Relaxed structures from a DFT study of Mn on Cu's site at the 1/2⟨110⟩ 60° dislocation in Cu (Fm-3m)

They can include metastable forms and reference structures, such as a clean host or a free molecule. Learned potentials proposed many of the starting structures, and made any amorphous part.

The defect in the dipole's cell (Cu629Mn, net moment 3.8 μB), relaxed in PBEsol with the first 423 atoms held:
630
Lattice="38.3183 0 -0.6299 1.134 24.7042 0.6525 0 0 7.559" pbc="T T T"
Cu 37.302 9.267 -0.253
Cu 19.851 2.97 -0.183
Cu 34.447 11.239 -0.177
Cu 31.819 0.883 -0.057
Cu 24.316 2.868 -0.147
Cu 28.772 2.868 -0.083
Cu 25.798 4.902 -0.086
Cu 21.376 4.965 -0.121
Cu 16.905 5.121 -0.135
Cu 22.924 6.986 -0.073
Cu 27.272 6.958 -0.053
Cu 31.613 7.018 -0.056
Cu 18.603 7.118 -0.092
Cu 35.933 7.139 -0.117
Cu 33.022 9.123 -0.106
Cu 36.321 1.027 0.007
Cu 33.232 2.956 -0.027
Cu 37.722 3.107 0.033
Cu 30.205 4.933 -0.049
Cu 34.618 5.036 -0.019
Cu 1.882 7.311 0.271
Cu 34.638 21.572 0.59
Cu 36.044 23.65 0.636
Cu 2.519 1.179 0.718
Cu 0.779 5.183 0.729
Cu 37.773 19.651 0.664
Cu 39.147 21.733 0.676
Cu 3.948 3.23 0.837
Cu 36.519 17.538 0.844
Cu 7.054 1.239 0.867
Cu 38.01 13.446 0.908
Cu 16.083 1.089 0.986
Cu 11.574 1.232 0.953
Cu 8.514 3.272 1.002
Cu 5.376 5.264 1.049
Cu 36.582 11.314 0.997
Cu 35.155 15.408 1.004
Cu 22.087 2.905 1.091
Cu 26.544 2.857 1.143
Cu 17.604 3.058 1.067
Cu 13.071 3.241 1.051
Cu 19.151 5.034 1.129
Cu 14.624 5.216 1.125
Cu 9.965 5.306 1.124
Cu 38.073 7.225 1.056
Cu 35.164 9.186 1.094
Cu 33.741 13.292 1.095
Cu 29.57 0.842 1.157
Cu 34.068 0.947 1.237
Cu 31.001 2.902 1.207
Cu 23.59 4.921 1.154
Cu 28.002 4.907 1.194
Cu 32.408 4.977 1.225
Cu 20.756 7.04 1.176
Cu 25.098 6.959 1.198
Cu 29.444 6.98 1.209
Cu 33.777 7.071 1.185
Cu 16.478 7.215 1.163
Cu 8.213 7.37 1.197
Cu 12.332 7.409 1.169
Cu 30.876 9.075 1.191
Cu 13.807 9.441 1.219
Cu 9.595 9.493 1.25
Cu 32.311 11.181 1.15
Cu 35.471 3.026 1.258
Cu 36.843 5.107 1.274
Cu 5.38 9.435 1.33
Cu 6.79 11.538 1.327
Cu 15.279 11.455 1.26
Cu 11.032 11.574 1.276
Cu 8.23 13.638 1.325
Cu 12.496 13.624 1.302
Cu 9.696 15.72 1.333
Cu 13.987 15.659 1.337
Cu 6.839 17.767 1.347
Cu 3.883 19.775 1.335
Cu 2.234 23.81 1.326
Cu 4.005 7.338 1.35
Cu 2.533 11.462 1.442
Cu 3.964 13.57 1.393
Cu 1.111 15.571 1.445
Cu 5.401 15.675 1.358
Cu 2.503 17.683 1.365
Cu 11.186 17.778 1.36
Cu 8.288 19.837 1.367
Cu 12.703 19.811 1.406
Cu 5.296 21.849 1.355
Cu 9.753 21.882 1.421
Cu 6.732 23.905 1.412
Cu 1.119 9.351 1.524
Cu 14.21 21.822 1.469
Cu 15.713 23.815 1.548
Cu 11.227 23.913 1.505
Cu 0.26 1.11 1.93
Cu 35.528 19.575 1.856
Cu 36.899 21.653 1.904
Cu 33.785 23.576 1.852
Cu 38.3 23.733 1.927
Cu 1.669 3.186 1.986
Cu 38.663 17.619 2.031
Cu 4.785 1.219 2.052
Cu 9.318 1.248 2.18
Cu 13.827 1.177 2.232
Cu 6.231 3.251 2.2
Cu 3.078 5.236 2.17
Cu 38.716 11.397 2.162
Cu 37.29 15.494 2.156
Cu 34.39 17.446 2.242
Cu 19.851 2.97 2.336
Cu 15.343 3.156 2.32
Cu 10.794 3.279 2.294
Cu 37.302 9.267 2.267
Cu 34.447 11.239 2.343
Cu 35.876 13.363 2.262
Cu 24.316 2.868 2.373
Cu 28.772 2.868 2.437
Cu 25.798 4.902 2.434
Cu 21.376 4.965 2.399
Cu 16.905 5.121 2.384
Cu 7.662 5.286 2.365
Cu 12.299 5.29 2.387
Cu 22.924 6.986 2.447
Cu 18.603 7.118 2.427
Cu 35.933 7.139 2.403
Cu 14.389 7.326 2.424
Cu 10.282 7.41 2.438
Cu 33.022 9.123 2.414
Cu 31.819 0.883 2.463
Cu 36.321 1.027 2.526
Cu 33.232 2.956 2.492
Cu 30.205 4.933 2.47
Cu 34.618 5.036 2.501
Cu 27.272 6.958 2.466
Cu 31.613 7.018 2.463
Cu 6.117 7.343 2.503
Cu 15.915 9.339 2.473
Cu 7.49 9.461 2.54
Cu 11.7 9.499 2.49
Cu 13.156 11.537 2.525
Cu 37.722 3.107 2.552
Cu 4.665 11.505 2.634
Cu 8.911 11.566 2.556
Cu 6.098 13.609 2.611
Cu 10.362 13.648 2.569
Cu 7.548 15.706 2.6
Cu 11.843 15.705 2.593
Cu 4.669 17.732 2.61
Cu 13.359 17.744 2.632
Cu 9.011 17.784 2.611
Cu 1.675 19.72 2.579
Cu 6.086 19.815 2.609
Cu 10.493 19.836 2.647
Cu 3.066 21.799 2.589
Cu 7.524 21.876 2.647
Cu 4.482 23.87 2.623
Cu 3.256 9.406 2.669
Cu 1.828 13.517 2.715
Cu 3.254 15.63 2.651
Cu 11.98 21.866 2.709
Cu 8.982 23.918 2.724
Cu 1.882 7.311 2.79
Cu 13.468 23.881 2.791
Cu 34.638 21.572 3.11
Cu 2.519 1.179 3.238
Cu 0.779 5.183 3.249
Cu 37.773 19.651 3.183
Cu 39.147 21.733 3.195
Cu 36.044 23.65 3.156
Cu 7.054 1.239 3.387
Cu 3.948 3.23 3.357
Cu 38.01 13.446 3.427
Cu 36.519 17.538 3.364
Cu 16.083 1.089 3.505
Cu 11.574 1.232 3.472
Cu 8.514 3.272 3.521
Cu 36.582 11.314 3.517
Cu 35.155 15.408 3.524
Cu 22.087 2.905 3.61
Cu 17.604 3.058 3.587
Cu 13.071 3.241 3.571
Cu 19.151 5.034 3.649
Cu 14.624 5.216 3.644
Cu 5.376 5.264 3.569
Cu 9.965 5.306 3.644
Cu 38.073 7.225 3.576
Cu 35.164 9.186 3.614
Cu 33.741 13.292 3.615
Cu 29.57 0.842 3.676
Cu 26.544 2.857 3.662
Cu 31.001 2.902 3.727
Cu 23.59 4.921 3.674
Cu 28.002 4.907 3.713
Cu 32.408 4.977 3.744
Cu 20.756 7.04 3.696
Cu 25.098 6.959 3.718
Cu 29.444 6.98 3.729
Cu 33.777 7.071 3.705
Cu 16.478 7.215 3.683
Cu 8.213 7.37 3.717
Cu 12.332 7.409 3.689
Cu 30.876 9.075 3.711
Cu 13.807 9.441 3.739
Cu 32.311 11.181 3.669
Cu 34.068 0.947 3.757
Cu 35.471 3.026 3.777
Cu 36.843 5.107 3.793
Cu 5.38 9.435 3.849
Cu 9.595 9.493 3.769
Cu 6.79 11.538 3.847
Cu 15.279 11.455 3.779
Cu 11.032 11.574 3.796
Cu 8.23 13.638 3.844
Cu 12.496 13.624 3.822
Cu 2.234 23.81 3.846
Cu 4.005 7.338 3.87
Cu 3.964 13.57 3.913
Cu 5.401 15.675 3.878
Cu 9.696 15.72 3.853
Cu 13.987 15.659 3.857
Cu 2.503 17.683 3.885
Cu 6.839 17.767 3.866
Cu 11.186 17.778 3.88
Cu 3.883 19.775 3.854
Cu 8.288 19.837 3.887
Cu 12.703 19.811 3.925
Cu 5.296 21.849 3.875
Cu 9.753 21.882 3.941
Cu 6.732 23.905 3.932
Cu 1.119 9.351 4.043
Cu 2.533 11.462 3.961
Cu 1.111 15.571 3.965
Cu 14.21 21.822 3.989
Cu 11.227 23.913 4.024
Cu 15.713 23.815 4.068
Cu 0.26 1.11 4.449
Cu 35.528 19.575 4.376
Cu 36.899 21.653 4.424
Cu 33.785 23.576 4.372
Cu 38.3 23.733 4.447
Cu 1.669 3.186 4.505
Cu 38.663 17.619 4.55
Cu 4.785 1.219 4.571
Cu 9.318 1.248 4.7
Cu 6.231 3.251 4.719
Cu 3.078 5.236 4.69
Cu 38.716 11.397 4.681
Cu 37.29 15.494 4.676
Cu 13.827 1.177 4.751
Cu 15.343 3.156 4.84
Cu 10.794 3.279 4.814
Cu 37.302 9.267 4.786
Cu 35.876 13.363 4.781
Cu 34.39 17.446 4.762
Cu 24.316 2.868 4.892
Cu 19.851 2.97 4.856
Cu 21.376 4.965 4.919
Cu 16.905 5.121 4.904
Cu 7.662 5.286 4.885
Cu 12.299 5.29 4.907
Cu 18.603 7.118 4.947
Cu 35.933 7.139 4.922
Cu 14.389 7.326 4.943
Cu 33.022 9.123 4.934
Cu 34.447 11.239 4.862
Cu 31.819 0.883 4.982
Cu 36.321 1.027 5.046
Cu 28.772 2.868 4.956
Cu 33.232 2.956 5.012
Cu 25.798 4.902 4.953
Cu 30.205 4.933 4.99
Cu 34.618 5.036 5.02
Cu 22.924 6.986 4.966
Cu 27.272 6.958 4.986
Cu 31.613 7.018 4.983
Cu 6.117 7.343 5.022
Cu 10.282 7.41 4.958
Cu 15.915 9.339 4.992
Cu 11.7 9.499 5.01
Cu 13.156 11.537 5.045
Cu 37.722 3.107 5.072
Cu 7.49 9.461 5.06
Cu 8.911 11.566 5.076
Cu 6.098 13.609 5.131
Cu 10.362 13.648 5.089
Cu 7.548 15.706 5.12
Cu 11.843 15.705 5.113
Cu 4.669 17.732 5.129
Cu 9.011 17.784 5.13
Cu 1.675 19.72 5.099
Cu 6.086 19.815 5.129
Cu 3.066 21.799 5.109
Cu 4.482 23.87 5.142
Cu 3.256 9.406 5.188
Cu 4.665 11.505 5.153
Cu 1.828 13.517 5.234
Cu 3.254 15.63 5.17
Cu 13.359 17.744 5.151
Cu 10.493 19.836 5.167
Cu 7.524 21.876 5.167
Cu 11.98 21.866 5.229
Cu 8.982 23.918 5.244
Cu 1.882 7.311 5.31
Cu 13.468 23.881 5.311
Cu 34.638 21.571 5.63
Cu 37.773 19.651 5.703
Cu 39.147 21.733 5.715
Cu 36.044 23.65 5.675
Cu 2.519 1.179 5.758
Cu 0.779 5.183 5.768
Cu 7.054 1.239 5.907
Cu 3.948 3.23 5.877
Cu 38.01 13.446 5.947
Cu 36.519 17.538 5.883
Cu 16.083 1.089 6.025
Cu 11.574 1.232 5.992
Cu 8.514 3.272 6.041
Cu 36.582 11.314 6.036
Cu 35.155 15.408 6.043
Cu 22.087 2.905 6.13
Cu 17.604 3.058 6.107
Cu 13.071 3.241 6.09
Cu 5.376 5.264 6.088
Cu 38.073 7.225 6.096
Cu 35.164 9.186 6.133
Cu 33.741 13.292 6.134
Cu 29.57 0.842 6.196
Cu 26.544 2.857 6.182
Cu 31.001 2.902 6.247
Cu 23.59 4.921 6.194
Cu 28.002 4.907 6.233
Cu 19.151 5.034 6.168
Cu 14.624 5.216 6.164
Cu 9.965 5.306 6.164
Cu 20.756 7.04 6.215
Cu 25.098 6.959 6.237
Cu 29.444 6.98 6.249
Cu 33.777 7.071 6.224
Cu 16.478 7.215 6.202
Cu 8.213 7.37 6.236
Cu 12.332 7.409 6.209
Cu 30.876 9.075 6.231
Cu 32.311 11.181 6.189
Cu 34.068 0.947 6.277
Cu 35.471 3.026 6.297
Cu 32.408 4.977 6.264
Cu 36.843 5.107 6.313
Cu 13.807 9.441 6.258
Cu 9.595 9.493 6.289
Cu 15.279 11.455 6.299
Cu 11.032 11.574 6.316
Cu 12.496 13.624 6.342
Cu 4.005 7.338 6.389
Cu 5.38 9.435 6.369
Cu 6.79 11.538 6.367
Cu 3.964 13.57 6.433
Cu 8.23 13.638 6.364
Cu 5.401 15.675 6.397
Cu 9.696 15.72 6.373
Cu 13.987 15.659 6.377
Cu 2.503 17.683 6.404
Cu 6.839 17.767 6.386
Cu 11.186 17.778 6.4
Cu 3.883 19.775 6.374
Cu 8.288 19.837 6.406
Cu 12.703 19.811 6.445
Cu 5.296 21.849 6.395
Cu 2.234 23.81 6.365
Cu 2.533 11.462 6.481
Cu 1.111 15.571 6.484
Cu 14.21 21.822 6.509
Cu 9.753 21.882 6.461
Cu 6.732 23.905 6.452
Cu 11.227 23.913 6.544
Cu 1.119 9.351 6.563
Cu 15.713 23.815 6.588
Cu 35.528 19.575 6.895
Cu 36.899 21.653 6.944
Cu 33.785 23.576 6.892
Cu 0.26 1.11 6.969
Cu 1.669 3.186 7.025
Cu 38.3 23.733 6.966
Cu 4.785 1.219 7.091
Cu 38.663 17.619 7.07
Cu 9.318 1.248 7.22
Cu 6.231 3.251 7.239
Cu 3.078 5.236 7.209
Cu 38.716 11.397 7.201
Cu 37.29 15.494 7.196
Cu 13.827 1.177 7.271
Cu 10.794 3.279 7.334
Cu 35.876 13.363 7.301
Cu 34.39 17.446 7.281
Cu 15.343 3.156 7.359
Cu 7.662 5.286 7.405
Cu 12.299 5.29 7.426
Cu 6.117 7.343 7.542
Cu 14.389 7.326 7.463
Cu 10.282 7.41 7.478
Cu 15.915 9.339 7.512
Cu 11.7 9.499 7.53
Cu 7.49 9.461 7.58
Cu 13.156 11.537 7.565
Cu 8.911 11.566 7.595
Cu 10.362 13.648 7.61
Cu 7.548 15.706 7.64
Cu 11.843 15.705 7.633
Cu 4.669 17.732 7.649
Cu 1.675 19.72 7.619
Cu 6.086 19.815 7.648
Cu 3.066 21.799 7.628
Cu 3.256 9.406 7.708
Cu 4.665 11.505 7.673
Cu 6.098 13.609 7.651
Cu 3.254 15.63 7.69
Cu 13.359 17.744 7.671
Cu 9.011 17.784 7.651
Cu 10.493 19.836 7.686
Cu 7.524 21.876 7.688
Cu 11.98 21.866 7.75
Cu 4.482 23.87 7.662
Cu 1.828 13.517 7.754
Cu 8.982 23.918 7.763
Cu 13.468 23.881 7.83
Cu 18.338 0.992 -0.262
Cu 27.321 0.824 -0.157
Cu 22.831 0.852 -0.23
Cu 30.176 11.139 -0.064
Cu 31.608 13.243 -0.092
Cu 24.434 9.028 -0.037
Cu 28.73 9.039 -0.048
Cu 20.152 9.136 -0.045
Cu 25.912 11.09 -0.016
Cu 21.646 11.159 -0.004
Cu 23.116 13.187 0.029
Cu 27.361 13.178 -0.007
Cu 28.78 15.285 0.005
Cu 30.156 17.399 0.034
Cu 24.57 15.229 0.067
Cu 25.999 17.326 0.13
Cu 21.841 17.384 0.142
Cu 24.026 19.476 0.187
Cu 28.647 19.457 0.197
Cu 25.522 21.47 0.27
Cu 22.474 23.552 0.327
Cu 33.239 19.515 0.434
Cu 30.078 21.493 0.376
Cu 26.991 23.496 0.386
Cu 31.522 23.528 0.524
Cu 20.586 0.91 1.009
Cu 25.075 0.825 1.059
Cu 26.582 9.02 1.221
Cu 22.289 9.067 1.22
Cu 18.028 9.23 1.212
Cu 28.044 11.106 1.226
Cu 29.482 13.208 1.219
Cu 30.893 15.31 1.21
Cu 32.269 17.403 1.166
Cu 23.778 11.106 1.253
Cu 19.519 11.246 1.256
Cu 25.242 13.156 1.28
Cu 20.993 13.263 1.295
Cu 16.752 13.469 1.3
Cu 26.677 15.245 1.303
Cu 22.462 15.284 1.334
Cu 18.239 15.482 1.344
Cu 23.92 17.338 1.388
Cu 28.069 17.375 1.358
Cu 19.769 17.496 1.401
Cu 15.519 17.684 1.381
Cu 26.356 19.44 1.434
Cu 21.697 19.506 1.431
Cu 17.15 19.687 1.429
Cu 30.937 19.482 1.528
Cu 23.233 21.502 1.513
Cu 18.701 21.658 1.49
Cu 27.798 21.473 1.565
Cu 24.731 23.507 1.61
Cu 20.219 23.629 1.573
Cu 32.363 21.517 1.748
Cu 29.254 23.506 1.705
Cu 22.832 0.851 2.29
Cu 18.337 0.992 2.257
Cu 27.321 0.824 2.363
Cu 31.609 13.243 2.428
Cu 33.02 15.344 2.382
Cu 24.434 9.028 2.483
Cu 28.73 9.039 2.472
Cu 20.152 9.136 2.474
Cu 25.913 11.084 2.504
Cu 30.177 11.138 2.456
Cu 21.646 11.161 2.515
Cu 17.398 11.35 2.517
Cu 23.117 13.193 2.549
Cu 27.363 13.175 2.514
Cu 28.782 15.283 2.525
Cu 18.872 13.362 2.558
Cu 14.627 13.561 2.56
Cu 24.57 15.241 2.581
Cu 20.352 15.373 2.601
Cu 16.119 15.582 2.602
Cu 25.981 17.337 2.633
Cu 30.167 17.399 2.553
Cu 21.859 17.39 2.651
Cu 17.655 17.6 2.65
Cu 24.028 19.456 2.689
Cu 28.652 19.46 2.717
Cu 19.405 19.597 2.692
Cu 14.919 19.761 2.68
Cu 16.449 21.751 2.742
Cu 25.516 21.466 2.789
Cu 20.964 21.563 2.758
Cu 22.471 23.56 2.846
Cu 17.964 23.725 2.822
Cu 30.08 21.494 2.896
Cu 26.989 23.495 2.906
Cu 33.24 19.515 2.954
Cu 31.523 23.529 3.044
Cu 20.586 0.909 3.531
Cu 25.075 0.825 3.58
Cu 26.582 9.019 3.742
Cu 22.289 9.067 3.739
Cu 18.028 9.23 3.731
Cu 28.044 11.106 3.746
Cu 29.482 13.208 3.74
Cu 30.893 15.31 3.73
Cu 32.27 17.404 3.689
Cu 23.778 11.107 3.772
Cu 19.52 11.246 3.775
Cu 25.242 13.16 3.792
Cu 20.993 13.263 3.814
Cu 16.752 13.468 3.819
Cu 26.677 15.248 3.817
Cu 22.461 15.283 3.854
Cu 18.239 15.482 3.863
Cu 23.92 17.336 3.901
Cu 28.068 17.375 3.861
Cu 19.769 17.495 3.906
Cu 15.519 17.684 3.904
Cu 21.698 19.506 3.949
Cu 17.15 19.687 3.948
Cu 26.358 19.44 3.952
Cu 30.935 19.482 4.048
Cu 23.232 21.507 4.021
Cu 18.701 21.658 4.011
Cu 27.8 21.474 4.084
Cu 24.731 23.507 4.131
Cu 20.219 23.629 4.094
Cu 29.255 23.506 4.225
Cu 32.362 21.517 4.268
Cu 22.831 0.852 4.81
Cu 18.337 0.992 4.777
Cu 27.322 0.824 4.883
Cu 31.608 13.243 4.948
Cu 33.019 15.344 4.902
Cu 24.434 9.028 5.002
Cu 28.73 9.039 4.992
Cu 20.152 9.136 4.994
Cu 25.912 11.091 5.023
Cu 30.177 11.139 4.976
Cu 21.646 11.16 5.035
Cu 17.398 11.349 5.036
Cu 27.361 13.178 5.034
Cu 28.779 15.285 5.046
Cu 23.116 13.188 5.068
Cu 18.871 13.36 5.078
Cu 14.627 13.561 5.08
Cu 24.57 15.234 5.096
Cu 20.347 15.368 5.121
Cu 16.118 15.582 5.122
Cu 25.998 17.33 5.136
Cu 30.156 17.4 5.074
Cu 21.841 17.382 5.16
Cu 17.666 17.6 5.17
Cu 24.029 19.481 5.19
Cu 28.646 19.458 5.238
Cu 19.407 19.594 5.212
Cu 14.92 19.761 5.2
Cu 25.524 21.471 5.308
Cu 20.965 21.56 5.28
Cu 16.449 21.75 5.262
Cu 17.964 23.725 5.341
Cu 30.078 21.493 5.415
Cu 26.992 23.496 5.427
Cu 22.474 23.552 5.367
Cu 33.239 19.514 5.473
Cu 31.522 23.528 5.563
Cu 20.587 0.908 6.05
Cu 25.075 0.825 6.099
Cu 30.892 15.31 6.25
Cu 32.267 17.403 6.207
Cu 26.582 9.021 6.261
Cu 22.289 9.067 6.259
Cu 18.027 9.228 6.251
Cu 23.778 11.105 6.292
Cu 28.044 11.106 6.265
Cu 19.517 11.242 6.295
Cu 25.24 13.161 6.315
Cu 29.481 13.209 6.259
Cu 20.989 13.255 6.334
Cu 16.752 13.469 6.339
Cu 26.671 15.254 6.34
Cu 22.457 15.275 6.374
Cu 18.238 15.482 6.383
Mn 23.925 17.356 6.424
Cu 28.058 17.377 6.39
Cu 19.776 17.495 6.433
Cu 15.522 17.684 6.422
Cu 26.329 19.426 6.474
Cu 21.717 19.495 6.469
Cu 17.151 19.687 6.468
Cu 23.239 21.499 6.546
Cu 18.701 21.657 6.53
Cu 30.935 19.481 6.568
Cu 27.793 21.467 6.604
Cu 24.731 23.508 6.65
Cu 20.219 23.629 6.613
Cu 29.253 23.504 6.744
Cu 32.361 21.517 6.788
Cu 33.019 15.344 7.421
Cu 17.398 11.35 7.556
Cu 18.871 13.361 7.598
Cu 14.627 13.561 7.6
Cu 20.348 15.369 7.641
Cu 16.119 15.582 7.641
Cu 17.666 17.6 7.69
Cu 19.408 19.595 7.73
Cu 14.92 19.761 7.719
Cu 20.965 21.561 7.795
Cu 16.45 21.75 7.781
Cu 17.964 23.725 7.861
